Relaxed structures: Pm-3m PbTiO3(100) on R3m MoS2(0001)

3 cells of PbTiO3(100) on 5 of MoS2(0001), with [011] along [10-10]; the film is strained by −1.0% and −4.7% in the plane and +6.2% along its normal. The learned potential PET-MAD placed the film on the substrate, for up to three pairs of terminations. DFT then relaxed up to 6 Å on each side of the interface, with the rest of the substrate held and the rest of the film rigid, and the same atoms of each slab alone.

The strained slab of Pm-3m PbTiO3(100) alone (45 O, 15 Pb and 15 Ti atoms), relaxed in r2SCAN+rVV10:
75
Lattice="0 5.5037 0 -7.9439 -2.7519 0 0 0 33.6" pbc="T T F"
O -7.261 -0.762 7.251
O -4.614 -0.762 7.251
O -7.262 1.99 7.251
O -4.612 1.99 7.252
O -1.967 1.989 7.251
O -1.963 4.742 7.252
Ti -5.937 0.617 7.515
Ti -0.641 0.618 7.515
Ti -3.289 3.369 7.515
O -5.937 0.617 9.338
O -0.641 0.617 9.337
O -3.289 3.369 9.337
Pb -3.289 0.623 9.601
Pb -5.937 3.376 9.602
Pb -0.641 3.376 9.601
O -7.261 -0.757 11.364
O -4.614 -0.757 11.364
O -7.263 1.994 11.364
O -4.613 1.995 11.364
O -1.966 1.996 11.365
O -1.965 4.747 11.364
Ti -5.936 0.621 11.632
Ti -0.64 0.621 11.632
Ti -3.287 3.372 11.632
O -5.937 0.623 13.46
O -0.641 0.623 13.46
O -3.289 3.375 13.46
Pb -3.289 0.629 13.864
Pb -5.936 3.381 13.864
Pb -0.641 3.381 13.864
O -7.263 -0.751 15.513
O -4.616 -0.755 15.51
O -7.264 1.997 15.51
O -4.615 2.001 15.513
O -1.968 1.997 15.51
O -1.967 4.753 15.513
Ti -5.938 0.627 15.847
Ti -0.642 0.626 15.847
Ti -3.29 3.378 15.847
O -5.937 0.623 17.632
O -0.641 0.623 17.632
O -3.289 3.375 17.632
Pb -3.289 0.629 18.036
Pb -5.936 3.381 18.036
Pb -0.641 3.381 18.036
O -7.263 -0.751 19.685
O -4.616 -0.755 19.682
O -7.264 1.997 19.682
O -4.615 2.001 19.685
O -1.968 1.997 19.682
O -1.967 4.753 19.685
Ti -5.938 0.627 20.019
Ti -0.642 0.626 20.019
Ti -3.29 3.378 20.019
O -5.953 0.635 21.838
O -0.657 0.635 21.838
O -3.305 3.386 21.838
Pb -3.258 0.571 22.164
Pb -5.906 3.323 22.164
Pb -0.61 3.323 22.164
O -4.624 -0.754 23.839
O -7.272 1.997 23.839
O -1.976 1.997 23.839
O -7.306 -0.718 23.904
O -4.658 2.034 23.904
O -2.01 4.786 23.904
Ti -5.901 0.574 24.12
Ti -0.605 0.574 24.12
Ti -3.253 3.326 24.12
O -6.003 0.675 25.988
O -0.707 0.675 25.988
O -3.355 3.427 25.988
Pb -2.997 0.232 26.357
Pb -5.645 2.984 26.357
Pb -0.349 2.984 26.357

The interface (20 Mo, 45 O, 15 Pb, 40 S and 15 Ti atoms), relaxed in r2SCAN+rVV10:
135
Lattice="0 5.5037 0 -7.9439 -2.7519 0 0 0 57.6" pbc="T T F"
S -6.357 -1.825 7.119
S -4.768 0.927 7.119
S -1.591 0.926 7.119
S -3.18 3.678 7.119
S -0.002 3.678 7.119
Mo -6.358 0.008 8.673
Mo -3.18 0.008 8.673
Mo -0.003 0.009 8.673
Mo -4.769 2.76 8.673
Mo -1.591 2.76 8.673
S -6.357 -1.824 10.227
S -4.768 0.927 10.227
S -1.591 0.928 10.227
S -3.179 3.679 10.227
S -0.002 3.679 10.227
S -6.355 0 13.262
S -3.178 0 13.262
S 0 0 13.262
S -4.766 2.752 13.262
S -1.589 2.752 13.262
Mo -4.766 -0.917 14.816
Mo -6.355 1.835 14.816
Mo -3.178 1.835 14.816
Mo 0 1.835 14.816
Mo -1.589 4.586 14.816
S -6.355 0 16.371
S -3.178 0 16.371
S 0 0 16.371
S -4.766 2.752 16.371
S -1.589 2.752 16.371
S -4.766 -0.917 19.465
S -6.355 1.835 19.465
S -3.178 1.835 19.465
S 0 1.835 19.465
S -1.589 4.586 19.465
Mo -6.355 -1.835 21.019
Mo -4.766 0.917 21.019
Mo -1.589 0.917 21.019
Mo -3.178 3.669 21.019
Mo 0 3.669 21.019
S -4.766 -0.917 22.574
S -6.355 1.835 22.574
S -3.178 1.835 22.574
S 0 1.835 22.574
S -1.589 4.586 22.574
S -6.345 -1.824 25.608
S -4.79 0.928 25.608
S -1.595 0.916 25.643
S -3.19 3.661 25.599
S 0 3.661 25.599
Mo -6.37 0.008 27.167
Mo -3.22 -0.024 27.156
Mo -7.914 2.728 27.157
Mo -4.765 2.76 27.166
Mo -1.595 2.787 27.169
S -1.596 0.897 28.615
S -6.353 -1.827 28.717
S -4.782 0.925 28.715
S -3.188 3.672 28.742
S -0.003 3.672 28.743
O -1.598 0.835 30.101
Pb -4.393 0.352 31.932
Pb -6.776 3.104 31.932
O -6.642 -0.092 31.964
O -4.526 2.66 31.964
Pb -1.614 2.888 32.205
O -2.846 1.434 33.613
O -0.382 1.436 33.613
O -2.938 4.223 33.734
O -0.288 4.224 33.733
O -5.775 -1.602 33.996
Ti -6.893 0.073 34.002
O -5.396 1.15 33.996
Ti -4.277 2.825 34.003
Ti -1.613 0.078 34.188
O -6.963 -0.045 35.89
O -1.613 0.119 35.949
O -4.208 2.708 35.89
Pb -4.354 0.184 36.222
Pb -6.814 2.935 36.221
Pb -1.612 2.843 36.337
O -5.587 -1.32 38.002
O -5.586 1.437 38.004
O -2.939 1.432 38.002
O -0.29 1.437 38.004
O -2.938 4.189 38.004
O -0.291 4.184 38.002
Ti -6.909 0.062 38.339
Ti -1.613 0.062 38.339
Ti -4.261 2.814 38.339
O -6.908 0.058 40.123
O -1.612 0.058 40.123
O -4.26 2.81 40.123
Pb -4.26 0.065 40.527
Pb -6.907 2.817 40.527
Pb -1.611 2.817 40.527
O -5.587 -1.32 42.174
O -5.586 1.437 42.176
O -2.939 1.432 42.174
O -0.29 1.437 42.176
O -2.938 4.189 42.176
O -0.291 4.184 42.174
Ti -6.909 0.062 42.511
Ti -1.613 0.062 42.511
Ti -4.261 2.814 42.511
O -6.908 0.058 44.295
O -1.612 0.058 44.295
O -4.26 2.81 44.295
Pb -4.26 0.065 44.699
Pb -6.907 2.817 44.699
Pb -1.611 2.817 44.699
O -5.584 -1.316 46.369
O -5.584 1.435 46.372
O -2.936 1.436 46.369
O -0.288 1.435 46.372
O -2.936 4.187 46.372
O -0.288 4.188 46.369
Ti -6.91 0.061 46.528
Ti -1.614 0.061 46.528
Ti -4.262 2.813 46.528
O -6.908 0.059 48.474
O -1.613 0.059 48.474
O -4.26 2.811 48.474
Pb -4.262 0.067 48.696
Pb -6.91 2.819 48.696
Pb -1.614 2.819 48.696
Ti -6.912 0.066 50.373
Ti -1.616 0.066 50.373
Ti -4.264 2.818 50.373
O -5.581 -1.316 50.494
O -5.58 1.434 50.498
O -2.933 1.436 50.494
O -0.284 1.434 50.498
O -2.932 4.186 50.498
O -0.285 4.188 50.494

The strained slab of Pm-3m PbTiO3(100) alone (45 O, 15 Pb and 15 Ti atoms), relaxed in r2SCAN+rVV10:
75
Lattice="0 5.5037 0 -7.9439 -2.7519 0 0 0 32" pbc="T T F"
O -5.018 2.588 6.639
O -1.007 0.309 6.673
Pb -4.556 0.303 6.758
O -6.873 -0.225 6.893
Pb -1.386 2.697 6.867
Pb -6.945 3.073 7.146
O -2.943 1.442 8.249
O -2.945 4.168 8.55
O -0.04 4.463 8.714
O -5.345 1.09 8.831
O -5.818 -1.638 8.92
Ti -1.685 0.093 8.851
O -0.519 1.749 8.875
Ti -4.241 2.773 8.921
Ti -6.918 0.102 9.064
O -1.707 0.106 10.668
O -4.15 2.69 10.719
O -6.917 0.088 10.895
Pb -4.281 0.089 11.173
Pb -6.928 2.827 11.163
Pb -1.598 2.784 11.17
O -5.592 -1.325 12.905
O -5.591 1.431 12.908
O -2.944 1.427 12.905
O -0.295 1.431 12.908
O -2.943 4.183 12.908
O -0.296 4.179 12.905
Ti -6.914 0.056 13.242
Ti -1.618 0.056 13.242
Ti -4.266 2.808 13.242
O -6.913 0.053 15.027
O -1.617 0.053 15.027
O -4.265 2.805 15.027
Pb -4.265 0.06 15.431
Pb -6.913 2.811 15.431
Pb -1.617 2.811 15.431
O -5.592 -1.325 17.077
O -5.591 1.431 17.08
O -2.944 1.427 17.077
O -0.295 1.431 17.08
O -2.943 4.183 17.08
O -0.296 4.179 17.077
Ti -6.914 0.056 17.414
Ti -1.618 0.056 17.414
Ti -4.266 2.808 17.414
O -6.913 0.053 19.199
O -1.617 0.053 19.199
O -4.265 2.805 19.199
Pb -4.265 0.06 19.603
Pb -6.913 2.811 19.603
Pb -1.617 2.811 19.603
O -5.589 -1.321 21.273
O -5.59 1.43 21.276
O -2.941 1.431 21.273
O -0.294 1.43 21.276
O -2.942 4.182 21.276
O -0.293 4.182 21.273
Ti -6.915 0.056 21.431
Ti -1.619 0.056 21.431
Ti -4.267 2.808 21.431
O -6.914 0.054 23.378
O -1.618 0.054 23.378
O -4.266 2.805 23.378
Pb -4.267 0.062 23.6
Pb -6.915 2.814 23.6
Pb -1.62 2.814 23.6
Ti -6.917 0.061 25.276
Ti -1.621 0.061 25.276
Ti -4.269 2.813 25.276
O -5.586 -1.321 25.398
O -5.585 1.429 25.401
O -2.938 1.431 25.398
O -0.289 1.429 25.401
O -2.937 4.181 25.401
O -0.29 4.183 25.398
